Relaxed point defects in MgInPSe (R3m)

Each is one defect in a periodic cell, named by the atoms that it adds and removes. Nearby atoms may have rearranged, and its site needn't be the most stable one. Unless it was free, the lattice is the bulk crystal's, which may come from another functional.

One Se vacancy (In12Mg12P12Se11, charge +2), relaxed in r2SCAN+rVV10:
47
Lattice="-8.3514 2.4109 -6.8727 -2.0879 -8.438 -6.8727 -10.4393 1.2054 6.8727" pbc="T T T"
P -10.426 -6.019 -11.142
In -10.474 -3.599 -10.416
Se -4.182 -7.198 -7.78
Se -14.616 -3.575 -7.803
Se -10.429 -3.63 -7.756
Se -6.241 -3.6 -7.762
Se -8.327 -0.023 -7.783
Mg -12.53 -4.799 -6.915
Mg -8.317 -4.802 -6.906
Mg -14.575 -1.182 -6.87
Mg -10.438 -1.232 -6.898
Mg -4.183 -4.805 -6.848
Mg -6.255 -1.216 -6.845
Mg -16.293 -5.049 -6.693
Mg -8.792 2.156 -6.661
P -12.573 -4.801 -4.364
P -8.334 -4.813 -4.358
P -14.607 -1.202 -4.364
P -10.43 -1.173 -4.375
P -12.489 2.402 -4.372
P -16.724 -4.81 -4.291
P -4.186 -4.815 -4.342
P -18.792 -1.23 -4.29
P -6.26 -1.218 -4.34
In -10.453 -6.041 -4.023
In -14.628 -6.065 -3.567
In -6.255 -6.055 -3.609
In -12.5 -2.377 -3.619
In -8.372 -2.39 -3.611
In -14.566 1.209 -3.618
In -16.666 -2.389 -3.544
In -4.187 -2.419 -3.544
In -10.435 1.204 -3.496
In -6.264 1.166 -3.542
Se -12.549 -2.436 -0.94
Se -8.32 -2.439 -0.932
Se -4.148 -2.393 -0.889
Se -14.649 1.203 -0.939
Se -6.271 1.219 -0.882
Se -10.464 1.19 -0.845
Mg -12.577 -0.026 -0.037
Mg -8.334 -0.02 -0.044
Mg -4.197 0.016 -0.023
Mg -10.438 -3.147 0.18
P -8.356 -0.058 2.506
P -12.555 -0.013 2.491
In -10.482 -1.197 3.303

One Se vacancy (In12Mg12P12Se11, charge -2), relaxed in r2SCAN+rVV10:
47
Lattice="-8.3514 2.4109 -6.8727 -2.0879 -8.438 -6.8727 -10.4393 1.2054 6.8727" pbc="T T T"
P -10.462 -6.016 -11.213
In -10.413 -3.618 -10.402
Se -4.172 -7.196 -7.81
Se -6.302 -3.603 -7.802
Se -14.648 -3.683 -7.722
Se -10.454 -3.539 -7.71
Se -8.296 0.293 -7.703
Mg -17.122 -4.569 -7.206
Mg -8.381 -4.859 -6.892
Mg -14.642 -1.248 -6.892
Mg -10.356 -1.074 -6.867
Mg -12.489 -4.833 -6.714
P -16.727 -4.799 -4.556
P -8.351 -4.877 -4.394
P -4.156 -4.832 -4.355
P -14.572 -1.272 -4.36
P -6.277 -1.217 -4.372
P -12.537 2.405 -4.358
P -10.433 -1.22 -4.342
P -18.81 -1.138 -4.287
P -12.298 -4.99 -4.176
In -14.596 -5.962 -3.653
In -6.257 -6.013 -3.559
In -12.493 -2.534 -3.563
In -8.348 -2.491 -3.592
In -16.725 -2.423 -3.638
In -4.17 -2.406 -3.601
In -14.651 1.162 -3.615
In -10.45 1.196 -3.56
In -6.248 1.224 -3.641
In -10.102 -6.29 -2.969
Se -8.489 -2.614 -0.894
Se -12.524 -2.393 -0.872
Se -4.188 -2.409 -0.901
Se -10.455 1.224 -0.872
Se -6.292 1.151 -0.944
Se -14.663 1.285 -0.921
Mg -8.407 -0.145 -0.082
Mg -12.217 -6.737 0.015
Mg -14.627 -3.592 -0.023
Mg -16.74 0.047 -0.045
Mg -12.583 0.033 -0.021
Mg -4.156 0.023 -0.014
Mg -10.648 -4.035 0.07
P -8.337 -0.021 2.409
P -12.533 0.018 2.506
In -10.398 -1.139 3.334

One Se vacancy (In12Mg12P12Se11, charge -1, atomic moments summing to 0.3 μB), relaxed in r2SCAN+rVV10:
47
Lattice="-8.3514 2.4109 -6.8727 -2.0879 -8.438 -6.8727 -10.4393 1.2054 6.8727" pbc="T T T"
P -10.429 -6.002 -11.277
In -10.428 -3.615 -10.422
Se -4.18 -7.197 -7.838
Se -6.327 -3.626 -7.773
Se -8.31 0.212 -7.753
Se -14.612 -3.67 -7.724
Se -10.442 -3.563 -7.737
Mg -16.948 -4.688 -7.149
Mg -14.632 -1.237 -6.879
Mg -10.377 -1.112 -6.879
Mg -8.406 -4.871 -6.82
Mg -12.467 -4.85 -6.747
P -16.74 -4.797 -4.529
P -4.169 -4.828 -4.36
P -10.426 -1.216 -4.352
P -6.282 -1.22 -4.364
P -12.529 2.408 -4.363
P -8.404 -4.891 -4.291
P -14.595 -1.251 -4.349
P -18.803 -1.175 -4.338
P -12.33 -4.956 -4.2
In -14.602 -5.974 -3.677
In -6.261 -6.018 -3.557
In -12.505 -2.494 -3.585
In -8.351 -2.472 -3.561
In -16.723 -2.423 -3.602
In -4.17 -2.404 -3.6
In -14.641 1.181 -3.612
In -10.425 1.208 -3.606
In -6.258 1.212 -3.62
In -10.257 -6.179 -2.898
Se -8.461 -2.547 -0.857
Se -12.54 -2.401 -0.896
Se -4.185 -2.415 -0.905
Se -14.646 1.231 -0.917
Se -10.423 1.22 -0.908
Se -6.28 1.168 -0.929
Mg -12.318 -6.884 -0.081
Mg -10.601 -3.886 0.005
Mg -14.639 -3.598 -0.023
Mg -8.379 -0.075 -0.009
Mg -16.743 0.021 -0.032
Mg -12.536 0.026 -0.034
Mg -4.153 0.011 -0.019
P -12.528 0.012 2.491
P -8.334 0.062 2.508
In -10.399 -1.159 3.285

One P vacancy (In12Mg12P11Se12, charge -3), loosely relaxed in r2SCAN+rVV10:
47
Lattice="-8.3514 2.4109 -6.8727 -2.0879 -8.438 -6.8727 -10.4393 1.2054 6.8727" pbc="T T T"
Mg -10.432 -6.021 -13.076
In -10.371 -4.041 -10.826
Se -10.446 -3.685 -7.93
Se -14.601 -3.623 -7.781
Se -6.272 -3.62 -7.752
Se -4.09 -7.3 -7.629
Se -8.367 0.11 -7.63
Mg -12.486 -4.864 -6.901
Mg -8.408 -4.852 -6.898
Mg -10.44 -1.297 -6.915
Mg -16.674 -4.808 -6.797
Mg -4.193 -4.843 -6.816
Mg -6.291 -1.208 -6.818
P -10.487 -1.232 -4.39
P -12.578 2.382 -4.394
P -12.507 -4.871 -4.337
P -4.096 -4.856 -4.317
P -16.639 -4.842 -4.283
P -8.342 -4.816 -4.343
P -14.599 -1.198 -4.344
P -18.773 -1.139 -4.282
P -6.251 -1.123 -4.318
In -6.598 1.472 -3.957
In -10.137 1.383 -3.91
In -6.216 -6.052 -3.657
In -8.346 -2.357 -3.656
In -4.244 -2.454 -3.613
In -16.702 -2.411 -3.606
In -12.51 -2.442 -3.582
In -14.636 1.232 -3.585
In -14.588 -6.047 -3.477
In -10.408 -6.007 -3.47
Se -6.331 1.238 -1.06
Se -10.445 1.205 -1.019
Se -12.532 -2.419 -0.874
Se -8.351 -2.392 -0.907
Se -4.171 -2.407 -0.896
Se -14.626 1.208 -0.877
Se -10.498 -6.059 -0.752
Mg -6.258 -3.612 -0.008
Mg -12.484 0.027 -0.001
Mg -4.26 0.047 -0.046
Mg -8.37 0.06 -0.028
Mg -10.413 -3.594 0.078
P -12.534 -0.005 2.549
P -8.384 0.046 2.536
In -10.44 -1.17 3.395

One P vacancy (In12Mg12P11Se12, charge +1), loosely relaxed in r2SCAN+rVV10:
47
Lattice="-8.3514 2.4109 -6.8727 -2.0879 -8.438 -6.8727 -10.4393 1.2054 6.8727" pbc="T T T"
In -10.511 -3.68 -10.388
Se -4.229 -7.204 -7.757
Se -14.637 -3.621 -7.776
Se -8.358 -0.052 -7.757
Se -10.468 -3.648 -7.746
Se -6.264 -3.614 -7.737
Mg -16.716 -4.819 -6.891
Mg -8.359 -4.812 -6.853
Mg -10.476 -1.208 -6.868
Mg -12.573 -4.827 -6.838
P -16.781 -4.781 -4.354
P -4.198 -4.84 -4.368
P -14.603 -1.199 -4.361
P -6.291 -1.239 -4.369
P -10.383 -1.054 -4.356
P -12.398 2.399 -4.358
P -12.563 -4.753 -4.316
P -8.403 -4.849 -4.341
P -18.825 -1.318 -4.345
In -10.507 -6.07 -3.603
In -14.662 -6.008 -3.585
In -6.301 -6.042 -3.59
In -8.401 -2.433 -3.586
In -4.152 -2.409 -3.574
In -12.469 -2.312 -3.556
In -14.514 1.205 -3.557
In -10.088 1.443 -3.616
In -16.678 -2.386 -3.524
In -6.233 1.125 -3.486
Se -10.477 -6.047 -0.882
Se -12.506 -2.379 -0.887
Se -8.373 -2.429 -0.901
Se -4.194 -2.416 -0.914
Se -14.584 1.211 -0.888
Se -10.386 1.243 -0.924
Se -6.315 1.207 -0.862
Mg -14.585 -3.578 -0.008
Mg -10.45 -3.628 -0.008
Mg -6.285 -3.626 -0.022
Mg -16.662 0.01 -0.013
Mg -12.472 0.038 -0.031
Mg -8.393 -0.038 0.031
Mg -4.201 -0.023 0.005
P -12.504 0.014 2.51
P -8.322 -0.07 2.553
In -10.457 -1.276 3.285
Mg -10.498 1.178 6.575

One P vacancy (In12Mg12P11Se12, charge -1), relaxed in r2SCAN+rVV10:
47
Lattice="-8.3514 2.4109 -6.8727 -2.0879 -8.438 -6.8727 -10.4393 1.2054 6.8727" pbc="T T T"
Mg -10.444 -6.013 -13.695
In -10.736 -3.919 -10.59
Se -14.635 -3.617 -7.778
Se -10.46 -3.601 -7.818
Se -6.308 -3.633 -7.816
Se -4.149 -7.199 -7.711
Se -8.314 0.023 -7.7
Mg -8.413 -4.855 -6.906
Mg -16.698 -4.837 -6.84
Mg -12.513 -4.771 -6.848
Mg -10.42 -1.216 -6.84
P -8.446 -4.878 -4.36
P -4.259 -4.735 -4.367
P -6.231 -1.321 -4.363
P -14.636 -1.216 -4.363
P -16.903 -4.896 -4.325
P -12.582 -4.742 -4.308
P -18.95 -1.328 -4.326
P -10.362 -1.014 -4.32
P -12.306 2.375 -4.311
In -6.676 1.091 -3.687
In -10.541 -6.084 -3.573
In -14.715 -5.974 -3.563
In -6.301 -6.029 -3.632
In -16.782 -2.453 -3.631
In -8.371 -2.449 -3.629
In -4.114 -2.376 -3.566
In -12.46 -2.291 -3.583
In -14.47 1.206 -3.58
In -9.815 1.544 -3.638
Se -12.517 -2.357 -0.892
Se -8.362 -2.425 -0.905
Se -4.144 -2.394 -0.881
Se -14.563 1.192 -0.889
Se -6.253 1.176 -0.925
Se -10.307 1.28 -0.936
Se -10.466 -6.038 -0.839
Mg -10.452 -3.596 0.032
Mg -6.253 -3.609 -0.028
Mg -14.638 -3.541 0.002
Mg -16.653 -0.046 0.006
Mg -8.301 -0.013 0.032
Mg -4.167 0.018 0.041
Mg -12.417 0.064 -0.025
P -12.453 0.044 2.527
P -8.306 -0.085 2.572
In -10.441 -1.309 3.319

One P vacancy (In12Mg12P11Se12, charge -2, atomic moments summing to 0.5 μB), relaxed in r2SCAN+rVV10:
47
Lattice="-8.3514 2.4109 -6.8727 -2.0879 -8.438 -6.8727 -10.4393 1.2054 6.8727" pbc="T T T"
Mg -10.308 -5.945 -13.381
In -10.641 -4.055 -10.82
Se -10.462 -3.633 -7.914
Se -14.614 -3.614 -7.79
Se -6.298 -3.632 -7.812
Se -4.079 -7.248 -7.668
Se -8.32 0.098 -7.664
Mg -8.425 -4.863 -6.954
Mg -12.491 -4.775 -6.858
Mg -4.21 -4.792 -6.856
Mg -10.403 -1.248 -6.887
Mg -6.257 -1.245 -6.856
Mg -16.676 -4.823 -6.831
P -8.407 -4.855 -4.4
P -4.204 -4.771 -4.353
P -6.236 -1.252 -4.353
P -14.623 -1.211 -4.353
P -16.815 -4.883 -4.318
P -12.556 -4.768 -4.315
P -18.9 -1.266 -4.316
P -10.397 -1.085 -4.348
P -12.396 2.385 -4.346
In -6.747 1.251 -3.936
In -6.275 -6.019 -3.65
In -8.35 -2.426 -3.651
In -10.488 -6.055 -3.573
In -16.764 -2.444 -3.642
In -12.473 -2.333 -3.572
In -14.516 1.211 -3.572
In -14.671 -5.988 -3.515
In -4.171 -2.405 -3.548
In -10.013 1.445 -3.529
Se -6.287 1.193 -1.036
Se -10.421 -6.014 -0.868
Se -12.527 -2.382 -0.878
Se -8.349 -2.41 -0.918
Se -4.153 -2.397 -0.859
Se -14.59 1.193 -0.877
Se -10.406 1.224 -0.796
Mg -10.427 -3.588 0.042
Mg -6.256 -3.612 -0.016
Mg -8.293 0.008 0.018
Mg -4.191 0.053 -0.012
Mg -12.499 0.017 0.065
P -8.315 -0.052 2.561
P -12.493 0.022 2.593
In -10.433 -1.269 3.36

One P vacancy (In12Mg12P11Se12, charge -4, atomic moments summing to 0.4 μB), relaxed in r2SCAN+rVV10:
47
Lattice="-8.3514 2.4109 -6.8727 -2.0879 -8.438 -6.8727 -10.4393 1.2054 6.8727" pbc="T T T"
Mg -10.474 -6.045 -13.31
In -10.36 -4.242 -10.737
Se -14.607 -3.626 -7.77
Se -10.433 -3.63 -7.787
Se -6.251 -3.609 -7.751
Se -4.144 -7.27 -7.728
Se -8.368 0.049 -7.728
Mg -12.479 -4.852 -6.879
Mg -8.384 -4.838 -6.866
Mg -4.184 -4.857 -6.791
Mg -16.7 -4.81 -6.816
Mg -10.448 -1.255 -6.85
Mg -6.297 -1.193 -6.793
P -12.522 -4.861 -4.335
P -4.022 -4.924 -4.288
P -16.722 -4.845 -4.315
P -8.294 -4.789 -4.326
P -18.821 -1.204 -4.314
P -14.601 -1.2 -4.345
P -10.475 -1.165 -4.33
P -6.276 -1.02 -4.291
P -12.51 2.358 -4.329
In -9.994 1.462 -3.952
In -6.769 1.588 -3.858
In -6.181 -6.058 -3.656
In -4.296 -2.479 -3.67
In -8.336 -2.324 -3.656
In -14.647 -6.035 -3.553
In -16.717 -2.417 -3.63
In -12.496 -2.43 -3.592
In -14.615 1.237 -3.594
In -10.39 -5.998 -3.537
Se -10.426 1.214 -0.964
Se -12.537 -2.417 -0.878
Se -8.354 -2.397 -0.896
Se -4.174 -2.408 -0.907
Se -14.624 1.2 -0.879
Se -6.274 1.22 -0.912
Se -10.487 -6.055 -0.843
Mg -6.252 -3.61 -0.007
Mg -12.471 0.033 -0.003
Mg -4.224 0.019 0.024
Mg -8.355 0.058 -0.006
Mg -10.427 -3.618 0.058
P -12.561 -0.018 2.529
P -8.381 0.026 2.539
In -10.462 -1.222 3.32

One Mg vacancy (In12Mg11P12Se12, charge -2), relaxed in r2SCAN+rVV10:
47
Lattice="-8.3514 2.4109 -6.8727 -2.0879 -8.438 -6.8727 -10.4393 1.2054 6.8727" pbc="T T T"
P -10.437 -6.026 -11.401
In -10.425 -3.693 -10.481
Se -14.61 -3.626 -7.764
Se -10.443 -3.611 -7.768
Se -6.256 -3.614 -7.755
Se -4.072 -7.297 -7.722
Se -8.354 0.122 -7.722
Mg -4.17 -4.909 -6.911
Mg -16.763 -4.787 -6.894
Mg -8.356 -4.825 -6.878
Mg -10.368 -1.163 -6.915
Mg -6.337 -1.16 -6.912
Mg -12.517 -4.827 -6.848
P -16.688 -4.834 -4.351
P -4.162 -4.821 -4.364
P -18.794 -1.19 -4.35
P -10.441 -1.2 -4.365
P -6.258 -1.195 -4.366
P -12.522 2.404 -4.365
P -12.527 -4.843 -4.331
P -8.362 -4.831 -4.349
P -14.616 -1.21 -4.349
In -6.252 -6.025 -3.591
In -16.721 -2.423 -3.576
In -12.516 -2.425 -3.575
In -8.343 -2.407 -3.592
In -4.165 -2.404 -3.59
In -14.619 1.216 -3.574
In -10.368 1.245 -3.613
In -6.322 1.254 -3.612
In -14.625 -6.029 -3.445
In -10.436 -6.029 -3.44
Se -12.523 -2.406 -0.89
Se -8.359 -2.405 -0.892
Se -4.181 -2.413 -0.898
Se -14.606 1.202 -0.89
Se -10.431 1.208 -0.899
Se -6.264 1.199 -0.896
Se -10.514 -6.075 -0.845
Mg -10.439 -3.692 -0.02
Mg -6.263 -3.616 -0.006
Mg -12.519 0.001 0.014
Mg -8.349 0.007 0.025
Mg -4.105 0.043 -0.044
P -12.507 0.009 2.532
P -8.368 0.006 2.543
In -10.444 -1.217 3.428

One Mg vacancy (In12Mg11P12Se12, charge -1, atomic moments summing to 0.5 μB), relaxed in r2SCAN+rVV10:
47
Lattice="-8.3514 2.4109 -6.8727 -2.0879 -8.438 -6.8727 -10.4393 1.2054 6.8727" pbc="T T T"
P -10.433 -6.027 -11.067
In -10.43 -3.525 -10.503
Se -14.605 -3.623 -7.766
Se -10.445 -3.634 -7.812
Se -6.269 -3.621 -7.758
Se -4.047 -7.31 -7.681
Se -8.352 0.148 -7.683
Mg -10.368 -1.179 -6.952
Mg -16.749 -4.789 -6.9
Mg -12.522 -4.833 -6.859
Mg -8.362 -4.83 -6.876
P -16.635 -4.83 -4.356
P -4.201 -4.804 -4.393
P -10.446 -1.252 -4.403
P -14.622 -1.209 -4.356
P -6.258 -1.242 -4.395
P -18.761 -1.147 -4.355
P -12.568 2.427 -4.403
P -12.511 -4.852 -4.33
P -8.383 -4.841 -4.338
In -10.516 1.159 -3.656
In -6.269 -6.019 -3.573
In -16.718 -2.422 -3.563
In -12.538 -2.434 -3.575
In -8.346 -2.422 -3.573
In -4.148 -2.398 -3.594
In -14.64 1.208 -3.575
In -6.176 1.162 -3.633
In -14.584 -6.04 -3.422
In -10.444 -6.033 -3.397
Se -10.421 1.215 -0.958
Se -12.521 -2.402 -0.897
Se -8.353 -2.401 -0.893
Se -4.175 -2.412 -0.913
Se -14.603 1.205 -0.898
Se -6.281 1.206 -0.941
Se -10.533 -6.083 -0.782
Mg -14.612 -3.692 -0.066
Mg -16.767 0.038 -0.067
Mg -4.117 0.046 -0.079
Mg -10.435 -3.675 -0.026
Mg -6.256 -3.613 -0.012
Mg -12.512 0.008 -0.007
Mg -8.358 0.008 0.012
P -12.498 0.018 2.523
P -8.371 0.026 2.541
In -10.436 -1.174 3.448

One In vacancy (In11Mg12P12Se12, charge -3), loosely relaxed in r2SCAN+rVV10:
47
Lattice="-8.3514 2.4109 -6.8727 -2.0879 -8.438 -6.8727 -10.4393 1.2054 6.8727" pbc="T T T"
P -10.45 -6.039 -11.213
In -10.423 -3.616 -10.432
Se -4.168 -7.253 -7.785
Se -14.58 -3.636 -7.756
Se -10.433 -3.626 -7.754
Se -6.272 -3.625 -7.76
Se -8.361 0.01 -7.786
Mg -16.761 -4.778 -6.892
Mg -14.648 -1.227 -6.858
Mg -10.427 -1.203 -6.869
Mg -12.52 -4.851 -6.74
Mg -8.347 -4.823 -6.724
P -4.179 -4.844 -4.352
P -6.281 -1.202 -4.353
P -12.226 -5.061 -4.261
P -16.667 -4.84 -4.344
P -18.786 -1.177 -4.346
P -14.586 -1.195 -4.332
P -10.443 -1.237 -4.35
P -12.556 2.421 -4.348
P -8.575 -4.953 -4.247
In -14.473 -5.982 -3.669
In -12.523 -2.616 -3.68
In -14.786 1.302 -3.68
In -6.376 -5.958 -3.629
In -8.346 -2.546 -3.633
In -16.688 -2.409 -3.609
In -4.173 -2.414 -3.61
In -10.482 1.179 -3.582
In -6.249 1.214 -3.559
Se -10.425 -6.024 -0.912
Se -12.523 -2.431 -0.922
Se -8.348 -2.377 -0.887
Se -4.187 -2.419 -0.906
Se -14.625 1.212 -0.922
Se -10.45 1.194 -0.907
Se -6.267 1.21 -0.881
Mg -12.438 -7.186 -0.015
Mg -10.427 -3.696 -0.021
Mg -14.596 -3.634 -0.015
Mg -16.705 0.02 -0.015
Mg -12.552 -0.019 -0.034
Mg -4.165 0.006 0.005
Mg -8.369 0.012 0.132
P -12.531 -0.01 2.498
P -8.402 0.37 2.61
In -10.321 -1.118 3.201

One In vacancy (In11Mg12P12Se12, charge -2, atomic moments summing to 0.5 μB), relaxed in r2SCAN+rVV10:
47
Lattice="-8.3514 2.4109 -6.8727 -2.0879 -8.438 -6.8727 -10.4393 1.2054 6.8727" pbc="T T T"
P -10.449 -6.036 -11.225
In -10.437 -3.605 -10.462
Se -4.146 -7.254 -7.776
Se -10.48 -3.612 -7.776
Se -6.304 -3.644 -7.766
Se -8.351 0.03 -7.775
Se -14.606 -3.651 -7.736
Mg -8.415 -4.862 -6.896
Mg -16.784 -4.801 -6.871
Mg -14.647 -1.229 -6.856
Mg -10.415 -1.193 -6.873
Mg -12.529 -4.85 -6.737
P -8.365 -4.834 -4.365
P -4.213 -4.832 -4.356
P -6.287 -1.237 -4.356
P -12.217 -4.998 -4.267
P -16.642 -4.868 -4.332
P -14.616 -1.211 -4.335
P -10.489 -1.225 -4.349
P -18.798 -1.137 -4.331
P -12.566 2.373 -4.35
In -12.568 -2.594 -3.657
In -14.789 1.253 -3.657
In -14.438 -5.977 -3.642
In -16.725 -2.427 -3.624
In -4.162 -2.407 -3.586
In -10.461 1.19 -3.569
In -6.249 1.199 -3.589
In -6.309 -6.073 -3.539
In -8.41 -2.433 -3.54
Se -10.391 -6.004 -0.947
Se -12.535 -2.43 -0.912
Se -8.373 -2.392 -0.864
Se -4.186 -2.422 -0.889
Se -14.63 1.199 -0.912
Se -10.442 1.198 -0.894
Se -6.275 1.163 -0.903
Mg -12.402 -7.164 -0.031
Mg -10.457 -3.704 0.002
Mg -14.618 -3.634 -0.025
Mg -16.716 0 -0.025
Mg -12.548 -0.018 -0.028
Mg -4.149 0.008 -0.002
Mg -8.371 0.005 0.135
P -12.512 0.003 2.509
P -8.342 0.348 2.605
In -10.301 -1.084 3.232

One interstitial Se atom (In12Mg12P12Se13, charge -2), loosely relaxed in r2SCAN+rVV10:
49
Lattice="-8.3514 2.4109 -6.8727 -2.0879 -8.438 -6.8727 -10.4393 1.2054 6.8727" pbc="T T T"
P -10.477 -5.895 -11.332
In -10.465 -3.57 -10.406
Se -4.261 -7.196 -7.858
Se -14.724 -3.665 -7.781
Se -6.275 -3.66 -7.731
Se -10.442 -3.58 -7.722
Mg -16.841 -4.872 -6.944
Mg -12.562 -4.758 -6.914
Mg -8.381 -4.845 -6.873
Mg -4.204 -4.865 -6.816
Mg -14.825 -1.301 -6.792
Mg -10.237 -1.185 -6.738
Mg -5.778 -1.449 -6.514
Se -7.852 -0.179 -6.318
P -18.83 -1.221 -4.459
P -16.799 -4.796 -4.43
P -12.584 -4.8 -4.404
P -8.368 -4.77 -4.359
P -12.556 2.477 -4.403
P -4.171 -4.715 -4.279
P -14.701 -1.253 -4.296
P -10.446 -1.231 -4.226
P -5.92 -1.365 -3.973
In -6.376 1.128 -3.772
In -14.679 1.22 -3.76
In -14.694 -6.06 -3.727
In -10.477 -5.996 -3.665
In -10.423 1.257 -3.716
In -6.265 -5.97 -3.585
In -12.564 -2.416 -3.569
In -8.237 -2.334 -3.576
In -16.794 -2.415 -3.537
In -3.768 -2.397 -3.142
Se -1.434 -2.12 -1.874
Se -14.69 1.224 -1.111
Se -10.602 -6.142 -1.006
Se -6.275 1.235 -0.989
Se -10.366 1.313 -1.041
Se -8.476 -2.453 -0.871
Se -12.598 -2.43 -0.905
Mg -12.512 0.118 -0.464
Se -4.338 -2.56 -0.404
Mg -0.183 -0.273 -0.188
Mg -10.549 -3.75 -0.086
Mg -8.336 0.016 -0.149
Mg -4.235 -0.035 -0.063
P -12.677 0.147 1.961
P -8.391 0.054 2.352
In -10.596 -1.109 2.769

One interstitial Se atom (In12Mg12P12Se13, charge -1, atomic moments summing to 0.6 μB), relaxed in r2SCAN+rVV10:
49
Lattice="-8.3514 2.4109 -6.8727 -2.0879 -8.438 -6.8727 -10.4393 1.2054 6.8727" pbc="T T T"
P -10.454 -5.944 -11.287
In -10.461 -3.586 -10.425
Se -4.231 -7.182 -7.8
Se -6.281 -3.683 -7.788
Se -14.706 -3.647 -7.778
Se -10.478 -3.588 -7.748
Mg -8.475 2.197 -6.986
Mg -16.799 -4.866 -6.921
Mg -12.575 -4.783 -6.899
Mg -8.4 -4.806 -6.884
Mg -4.221 -4.844 -6.81
Mg -10.431 -1.202 -6.787
Se -8.003 -0.279 -6.41
P -18.818 -1.252 -4.474
P -16.741 -4.815 -4.408
P -12.566 -4.807 -4.383
P -8.368 -4.783 -4.371
P -12.528 2.47 -4.393
P -4.177 -4.739 -4.284
P -14.669 -1.231 -4.345
P -10.512 -1.224 -4.26
P -6.058 -1.293 -4.125
In -10.465 -6.013 -3.651
In -14.635 1.22 -3.732
In -10.426 1.238 -3.661
In -6.31 1.193 -3.66
In -14.648 -6.041 -3.631
In -6.274 -5.977 -3.577
In -16.754 -2.417 -3.59
In -8.317 -2.348 -3.617
In -12.585 -2.426 -3.535
In -3.908 -2.383 -3.288
Se -1.193 -2.043 -1.802
Se -14.665 1.223 -1.073
Se -10.56 -6.154 -0.988
Se -6.281 1.248 -0.96
Se -10.413 1.272 -0.983
Se -12.604 -2.436 -0.877
Se -8.481 -2.444 -0.914
Se -4.347 -2.469 -0.629
Mg -12.545 0.067 -0.325
Mg -10.536 -3.749 -0.104
Mg -8.346 0.004 -0.148
Mg -6.452 -3.674 0.024
Mg -4.218 0.02 -0.043
Mg -16.302 -0.242 0.214
P -12.63 0.111 2.143
P -8.339 0.043 2.353
In -10.489 -1.17 2.806

One interstitial P atom (In12Mg12P13Se12, charge +1), loosely relaxed in r2SCAN+rVV10:
49
Lattice="-8.3514 2.4109 -6.8727 -2.0879 -8.438 -6.8727 -10.4393 1.2054 6.8727" pbc="T T T"
P -10.463 -6.049 -11.204
In -10.571 -3.567 -10.459
Se -6.377 -3.684 -7.898
Se -4.157 -7.185 -7.761
Se -14.652 -3.633 -7.751
Se -10.51 -3.589 -7.793
Se -8.3 -0.011 -7.76
Mg -16.739 -4.868 -6.917
Mg -8.444 -4.871 -6.936
Mg -12.569 -4.823 -6.879
Mg -8.364 2.4 -6.857
Mg -10.236 -1.297 -6.703
P -4.476 -4.847 -4.454
P -14.736 -1.279 -4.511
P -16.757 -4.928 -4.396
P -8.458 -4.885 -4.405
P -12.508 -4.746 -4.369
P -6.415 -1.466 -4.447
P -18.906 -1.204 -4.397
P -10.526 -1.202 -4.244
P -12.567 2.325 -4.24
In -16.822 -2.483 -3.701
In -10.512 -6.071 -3.56
In -14.573 -5.859 -3.563
In -12.653 -2.36 -3.585
In -14.636 1.063 -3.585
In -6.28 1.056 -3.579
In -6.47 -6.172 -3.517
In -8.569 -2.518 -3.519
In -10.438 1.201 -3.507
P -5.464 -3.172 -3.331
In -3.422 -1.98 -2.831
Se -10.468 -6.043 -0.895
Se -12.589 -2.399 -0.905
Se -8.38 -2.434 -0.879
Se -14.638 1.145 -0.905
Se -6.273 1.135 -0.915
Se -10.45 1.196 -0.839
Mg -6.167 -3.563 -0.258
Se -3.906 -2.25 -0.327
Mg -14.707 -3.55 -0.105
Mg -16.691 -0.117 -0.103
Mg -10.495 -3.622 -0.046
Mg -12.559 -0.016 -0.006
Mg -8.37 -0.035 -0.005
Mg -4.152 0.229 0.176
P -8.276 -0.024 2.504
P -12.249 0.159 2.521
In -10.273 -1.257 3.309

One interstitial P atom (In12Mg12P13Se12, charge +3), loosely relaxed in r2SCAN+rVV10:
49
Lattice="-8.3514 2.4109 -6.8727 -2.0879 -8.438 -6.8727 -10.4393 1.2054 6.8727" pbc="T T T"
P -10.387 -5.996 -11.176
In -10.448 -3.585 -10.282
Se -6.29 -3.634 -7.912
Se -4.108 -7.197 -7.696
Se -14.613 -3.753 -7.748
Se -10.427 -3.595 -7.661
Se -8.283 0.041 -7.694
Mg -16.705 -4.957 -6.856
Mg -8.28 -4.783 -6.894
Mg -4.273 -4.768 -6.896
Mg -6.263 -1.32 -6.896
Mg -10.392 -1.151 -6.931
Mg -20.815 -4.784 -6.835
Mg -12.487 -4.84 -6.808
P -14.759 -1.293 -4.581
P -10.706 -1.061 -4.436
P -12.533 2.101 -4.44
P -16.687 -4.961 -4.342
P -12.398 -4.768 -4.301
P -8.099 -4.679 -4.293
P -4.441 -4.69 -4.296
P -6.277 -1.51 -4.295
P -18.899 -1.126 -4.336
In -16.837 -2.493 -3.71
In -12.72 -2.378 -3.568
In -14.678 1.014 -3.568
In -6.318 -6.524 -3.465
In -14.5 -5.925 -3.478
In -8.804 -2.215 -3.459
In -3.77 -2.177 -3.529
In -10.352 1.254 -3.486
In -10.379 -5.998 -3.376
P -6.28 -3.629 -3.355
In -6.243 1.183 -3.413
Se -4.121 -2.383 -0.956
Se -12.62 -2.385 -0.911
Se -8.464 -2.345 -0.87
Se -14.637 1.109 -0.911
Se -10.395 1.228 -0.881
Se -10.356 -5.978 -0.772
Se -6.238 1.204 -0.792
Mg -6.3 -3.642 -0.32
Mg -12.493 0.018 -0.084
Mg -4.106 0.009 -0.062
Mg -10.556 -3.549 0.022
Mg -8.344 0.042 0.065
P -12.253 0.156 2.436
P -8.236 0.077 2.572
In -10.29 -1.158 3.396
